Relaxed structures from a DFT study of these cases:
- Sn on Ni's site in NiSi (Pnma)
- Sn on Si's site in NiSi (Pnma)

They can include metastable forms and reference structures, such as a clean host or a free molecule. Learned potentials proposed many of the starting structures, and made any amorphous part.

A periodic cell (Ni95Si96Sn), relaxed in r2SCAN:
192
Lattice="-10.2237 10.0283 0 10.2237 10.0283 0 0 -10.0283 -11.1466" pbc="T T T"
Si 0.891 -5.856 -10.675
Si -4.199 -2.507 -10.684
Si 0.897 -2.507 -10.684
Si -9.311 0.833 -10.682
Si -4.197 0.827 -10.684
Si 0.891 0.842 -10.675
Si 6.049 0.862 -10.671
Si -4.175 4.152 -10.671
Si 0.913 4.181 -10.682
Si 6.027 4.187 -10.684
Si 0.907 7.521 -10.688
Si 6.19 -2.507 -10.362
Ni -2.596 -4.177 -10.094
Ni -7.711 -0.836 -10.095
Ni -2.596 -0.837 -10.094
Ni 7.654 -0.784 -10.085
Ni -7.712 2.499 -10.09
Ni -2.589 2.491 -10.09
Ni 2.512 2.515 -10.09
Ni 7.634 2.523 -10.09
Ni -2.57 5.798 -10.085
Ni 2.512 5.85 -10.095
Ni 2.464 -4.179 -10.046
Ni 2.464 -0.835 -10.046
Ni -0.039 -7.524 -9.408
Ni -0.044 -4.179 -9.407
Ni -5.153 -0.838 -9.413
Ni -0.044 -0.835 -9.407
Ni 5.069 -0.799 -9.361
Ni -5.153 2.493 -9.411
Ni -0.039 2.51 -9.408
Ni 5.071 2.521 -9.411
Ni -5.155 5.813 -9.361
Ni -0.042 5.851 -9.415
Ni 5.071 5.852 -9.413
Ni -0.042 9.191 -9.415
Si -1.641 -5.845 -8.821
Si -1.641 -2.507 -8.828
Si 3.455 -2.507 -8.802
Si -6.758 0.831 -8.824
Si -1.641 0.831 -8.821
Si 3.458 0.856 -8.799
Si 8.588 0.858 -8.807
Si -6.766 4.158 -8.799
Si -1.635 4.156 -8.807
Si 3.465 4.183 -8.824
Si -1.64 7.521 -8.827
Si 3.467 7.521 -8.83
Si 1.626 -4.181 -7.863
Si -3.469 -0.837 -7.9
Si 1.626 -0.833 -7.863
Si -8.583 2.507 -7.895
Si -3.47 2.501 -7.896
Si 1.641 2.508 -7.895
Si 6.753 2.513 -7.896
Si -3.456 5.836 -7.872
Si 1.641 5.851 -7.898
Si 6.755 5.851 -7.9
Si -3.456 9.207 -7.872
Si 1.641 9.192 -7.898
Ni 0.039 -5.858 -7.305
Ni 0.038 -2.507 -7.307
Ni -5.071 0.839 -7.318
Ni 0.039 0.844 -7.305
Ni 5.151 0.844 -7.298
Ni -5.073 4.17 -7.298
Ni 0.044 4.18 -7.309
Ni 5.152 4.175 -7.318
Ni -5.069 7.521 -7.31
Ni 0.039 7.521 -7.307
Ni 5.147 7.521 -7.313
Ni 0.044 10.863 -7.309
Ni -2.508 -2.507 -6.635
Ni 2.598 -2.507 -6.613
Ni -2.512 0.833 -6.63
Ni 2.593 0.841 -6.615
Ni -7.631 4.173 -6.615
Ni -2.513 4.168 -6.62
Ni 2.593 4.169 -6.633
Ni 7.711 4.181 -6.63
Ni -2.514 7.521 -6.627
Ni 2.591 7.521 -6.627
Ni -2.513 10.874 -6.62
Ni 2.593 10.873 -6.633
Si 4.198 5.839 -6.056
Si 4.198 9.203 -6.056
Si -0.899 -4.18 -6.047
Si -0.899 -0.834 -6.047
Si 4.199 -0.834 -6.037
Si -6.025 2.506 -6.037
Si -0.916 2.508 -6.043
Si 4.198 2.508 -6.037
Si -6.024 5.848 -6.037
Si -0.915 5.849 -6.04
Si -0.915 9.194 -6.04
Si -0.916 12.535 -6.043
Si 0.917 -2.507 -5.109
Si 0.914 0.836 -5.106
Si -4.197 0.853 -5.13
Si -4.202 4.183 -5.11
Si 0.894 4.167 -5.126
Si 6.027 4.161 -5.13
Si -4.196 7.521 -5.11
Si 0.91 7.521 -5.12
Si 6.031 7.521 -5.144
Si -4.202 10.86 -5.11
Si 0.894 10.875 -5.126
Si 0.914 14.206 -5.106
Ni -2.584 -0.829 -4.551
Ni 2.499 5.771 -4.555
Ni 7.64 5.843 -4.551
Ni 2.499 9.272 -4.555
Ni 2.519 -0.835 -4.519
Ni -2.594 2.524 -4.527
Ni 2.516 2.507 -4.52
Ni -7.705 5.849 -4.519
Ni -2.596 5.851 -4.524
Ni -2.596 9.192 -4.524
Ni -2.594 12.519 -4.527
Ni 2.516 12.535 -4.52
Ni 5.088 5.836 -3.862
Ni 5.088 9.207 -3.862
Ni -0.033 -0.842 -3.842
Ni -5.149 2.511 -3.842
Ni -0.037 2.519 -3.845
Ni 5.075 2.503 -3.842
Ni -5.152 5.855 -3.841
Ni -0.04 5.854 -3.844
Ni -5.152 9.188 -3.841
Ni -0.04 9.188 -3.844
Ni -0.037 12.523 -3.845
Ni -0.033 15.885 -3.842
Si 3.256 7.521 -3.455
Si 3.471 0.834 -3.253
Si -1.591 0.876 -3.288
Si -6.753 4.18 -3.253
Si -1.64 4.19 -3.251
Si -1.645 7.521 -3.254
Si 8.579 7.521 -3.259
Si -1.64 10.853 -3.251
Si -1.591 14.166 -3.288
Si 3.477 4.161 -3.238
Si -6.756 7.521 -3.249
Si 3.477 10.882 -3.238
Si 6.904 5.678 -2.412
Si 6.904 9.364 -2.412
Si -3.468 2.532 -2.332
Si 1.636 2.492 -2.334
Si 1.638 5.831 -2.319
Si -3.472 5.852 -2.326
Si -8.579 9.19 -2.322
Si -3.472 9.19 -2.326
Si 1.638 9.211 -2.319
Si -3.468 12.511 -2.332
Si 1.636 12.55 -2.334
Si 1.645 15.881 -2.322
Ni 0.048 0.835 -1.732
Ni -5.075 4.187 -1.735
Ni 0.037 4.185 -1.734
Ni 5.168 4.157 -1.736
Ni -5.074 7.521 -1.734
Ni 0.029 7.521 -1.733
Sn 5.14 7.521 -1.738
Ni -5.075 10.855 -1.735
Ni 0.037 10.858 -1.734
Ni 5.168 10.886 -1.736
Ni 0.048 14.208 -1.732
Ni 0.038 17.55 -1.736
Ni -2.515 4.184 -1.053
Ni -7.629 7.521 -1.052
Ni -2.52 7.521 -1.056
Ni 2.579 7.521 -1.074
Ni 7.663 7.521 -1.074
Ni -7.629 10.862 -1.054
Ni -2.515 10.858 -1.053
Ni 2.595 14.208 -1.054
Ni 2.563 4.141 -1.049
Ni 2.563 10.901 -1.049
Ni 7.732 10.921 -1.041
Ni -2.491 14.15 -1.041
Si -0.898 2.518 -0.458
Si -6.028 5.854 -0.462
Si -0.919 5.853 -0.463
Si -6.028 9.189 -0.462
Si -0.919 9.189 -0.463
Si 9.309 9.193 -0.471
Si -6.025 12.519 -0.458
Si -0.898 12.524 -0.458
Si 4.198 12.551 -0.458
Si -0.915 15.878 -0.471
Si 4.128 5.626 -0.301
Si 4.128 9.416 -0.301

A periodic cell (Ni96Si95Sn), relaxed in r2SCAN:
192
Lattice="-10.2237 10.0283 0 10.2237 10.0283 0 0 -10.0283 -11.1466" pbc="T T T"
Si 0.912 -5.854 -10.681
Si -4.197 -2.507 -10.683
Si 0.917 -2.507 -10.684
Si 6.026 -2.507 -10.691
Si -9.311 0.835 -10.674
Si -4.197 0.837 -10.685
Si 0.912 0.84 -10.681
Si 6.02 0.843 -10.677
Si -4.203 4.172 -10.677
Si 0.912 4.179 -10.674
Si 6.027 4.177 -10.685
Si 0.911 7.521 -10.687
Ni -2.593 -4.184 -10.11
Ni 2.52 -4.178 -10.098
Ni -7.713 -0.832 -10.097
Ni -2.593 -0.83 -10.11
Ni 2.52 -0.836 -10.098
Ni 7.625 -0.836 -10.096
Ni -7.711 2.507 -10.091
Ni -2.596 2.506 -10.09
Ni 2.513 2.507 -10.091
Ni 7.628 2.508 -10.09
Ni -2.599 5.85 -10.096
Ni 2.51 5.846 -10.097
Ni -0.043 -7.522 -9.411
Ni -0.032 -4.183 -9.421
Ni -5.157 -0.832 -9.423
Ni -0.032 -0.831 -9.421
Ni 5.074 -0.838 -9.417
Ni -5.151 2.502 -9.407
Ni -0.043 2.507 -9.411
Ni 5.072 2.513 -9.407
Ni 5.067 5.846 -9.423
Ni -5.149 5.852 -9.417
Ni -0.044 5.854 -9.414
Ni -0.044 9.189 -9.414
Si -1.612 -2.507 -8.876
Si -1.642 -5.847 -8.828
Si 3.474 -2.507 -8.829
Si -6.759 0.837 -8.826
Si -1.642 0.833 -8.828
Si 3.475 0.834 -8.828
Si 8.58 0.835 -8.826
Si -6.749 4.18 -8.828
Si -1.644 4.18 -8.826
Si 3.464 4.178 -8.826
Si -1.645 7.521 -8.824
Si 3.444 7.521 -8.844
Si 1.648 -4.181 -7.902
Si -3.47 -0.844 -7.918
Si 1.648 -0.833 -7.902
Si -8.584 2.514 -7.904
Si -3.468 2.505 -7.896
Si 1.639 2.5 -7.904
Si 6.756 2.509 -7.896
Si 1.635 5.845 -7.897
Si -3.47 5.851 -7.898
Si 6.754 5.858 -7.918
Si -3.47 9.192 -7.898
Si 1.635 9.198 -7.897
Ni 5.108 7.521 -7.369
Ni 0.045 -5.856 -7.316
Ni 0.062 -2.507 -7.317
Ni -5.072 0.837 -7.317
Ni 0.045 0.842 -7.316
Ni 5.153 0.833 -7.308
Ni -5.07 4.181 -7.308
Ni 0.035 4.179 -7.308
Ni 5.151 4.177 -7.317
Ni -5.072 7.521 -7.307
Ni 0.037 7.521 -7.305
Ni 0.035 10.864 -7.308
Ni -2.418 -2.507 -6.732
Ni 2.599 -2.507 -6.631
Ni -2.51 0.831 -6.636
Ni 2.6 0.835 -6.631
Ni -7.624 4.179 -6.631
Ni -2.518 4.177 -6.628
Ni 2.581 4.159 -6.631
Ni 7.714 4.183 -6.636
Ni -2.518 7.521 -6.627
Ni 2.583 7.521 -6.63
Ni -2.518 10.865 -6.628
Ni 2.581 10.883 -6.631
Si 4.141 5.811 -6.063
Si 4.141 9.231 -6.063
Si -0.885 -4.188 -6.049
Si -0.885 -0.826 -6.049
Si 4.199 -0.836 -6.038
Si -6.026 2.511 -6.04
Si -0.913 2.506 -6.04
Si 4.198 2.503 -6.04
Si -0.917 5.849 -6.038
Si -6.025 5.85 -6.038
Si -0.917 9.194 -6.038
Si -0.913 12.536 -6.04
Si 0.924 -2.507 -5.109
Si -4.198 0.847 -5.129
Si 0.916 0.838 -5.116
Si -4.197 4.174 -5.109
Si 0.909 4.176 -5.11
Si 6.025 4.168 -5.129
Si -4.197 7.521 -5.109
Si 0.909 7.521 -5.107
Si -4.197 10.868 -5.109
Si 0.909 10.867 -5.11
Si 0.916 14.204 -5.116
Sn 6.064 7.521 -5.022
Ni 2.52 -0.834 -4.52
Ni -2.51 -0.716 -4.488
Ni -2.591 2.506 -4.519
Ni 2.512 2.491 -4.523
Ni 7.714 5.73 -4.488
Ni -7.704 5.848 -4.52
Ni -2.596 5.847 -4.52
Ni 2.498 5.842 -4.51
Ni -2.596 9.195 -4.52
Ni 2.498 9.201 -4.51
Ni -2.591 12.537 -4.519
Ni 2.512 12.551 -4.523
Ni -0.021 -0.833 -3.841
Ni -5.151 2.502 -3.841
Ni -0.034 2.511 -3.839
Ni 5.072 2.512 -3.841
Ni 5 5.702 -3.771
Ni -5.149 5.848 -3.841
Ni -0.04 5.848 -3.839
Ni -5.149 9.195 -3.841
Ni -0.04 9.195 -3.839
Ni 5 9.341 -3.771
Ni -0.034 12.532 -3.839
Ni -0.021 15.875 -3.841
Si -6.749 7.521 -3.251
Si -1.641 7.521 -3.254
Si 8.594 7.521 -3.269
Si 3.473 0.834 -3.247
Si -1.617 0.88 -3.207
Si 3.425 4.138 -3.225
Si -6.75 4.181 -3.247
Si -1.641 4.178 -3.25
Si 3.463 7.521 -3.248
Si -1.641 10.865 -3.25
Si 3.425 10.904 -3.225
Si -1.617 14.163 -3.207
Si -3.47 2.511 -2.318
Si 1.638 2.498 -2.316
Si 1.635 5.848 -2.313
Si 6.745 5.819 -2.32
Si -3.47 5.85 -2.324
Si -8.578 9.188 -2.32
Si -3.47 9.192 -2.324
Si 1.635 9.194 -2.313
Si 6.745 9.224 -2.32
Si -3.47 12.532 -2.318
Si 1.638 12.545 -2.316
Si 1.646 15.883 -2.32
Ni 0.053 0.837 -1.718
Ni 5.14 4.148 -1.713
Ni -5.073 4.177 -1.734
Ni 0.038 4.174 -1.732
Ni -5.07 7.521 -1.734
Ni 0.038 7.521 -1.733
Ni 5.148 7.521 -1.743
Ni -5.073 10.865 -1.734
Ni 0.038 10.869 -1.732
Ni 5.14 10.895 -1.713
Ni 0.053 14.206 -1.718
Ni 0.036 17.55 -1.734
Ni -2.517 4.182 -1.055
Ni -7.627 7.521 -1.052
Ni -2.519 7.521 -1.057
Ni 2.597 7.521 -1.052
Ni 7.697 7.521 -1.074
Ni -2.517 10.861 -1.055
Ni 2.589 4.172 -1.044
Ni -7.63 10.858 -1.049
Ni 2.589 10.871 -1.044
Ni 7.71 10.873 -1.034
Ni -2.513 14.198 -1.034
Ni 2.594 14.213 -1.049
Si -0.914 2.51 -0.456
Si -6.026 5.85 -0.466
Si -0.91 5.849 -0.47
Si 4.199 5.845 -0.47
Si -6.026 9.193 -0.466
Si -0.91 9.194 -0.47
Si 4.199 9.197 -0.47
Si 9.305 9.188 -0.465
Si -6.031 12.522 -0.451
Si -0.914 12.532 -0.456
Si 4.193 12.548 -0.451
Si -0.919 15.882 -0.465
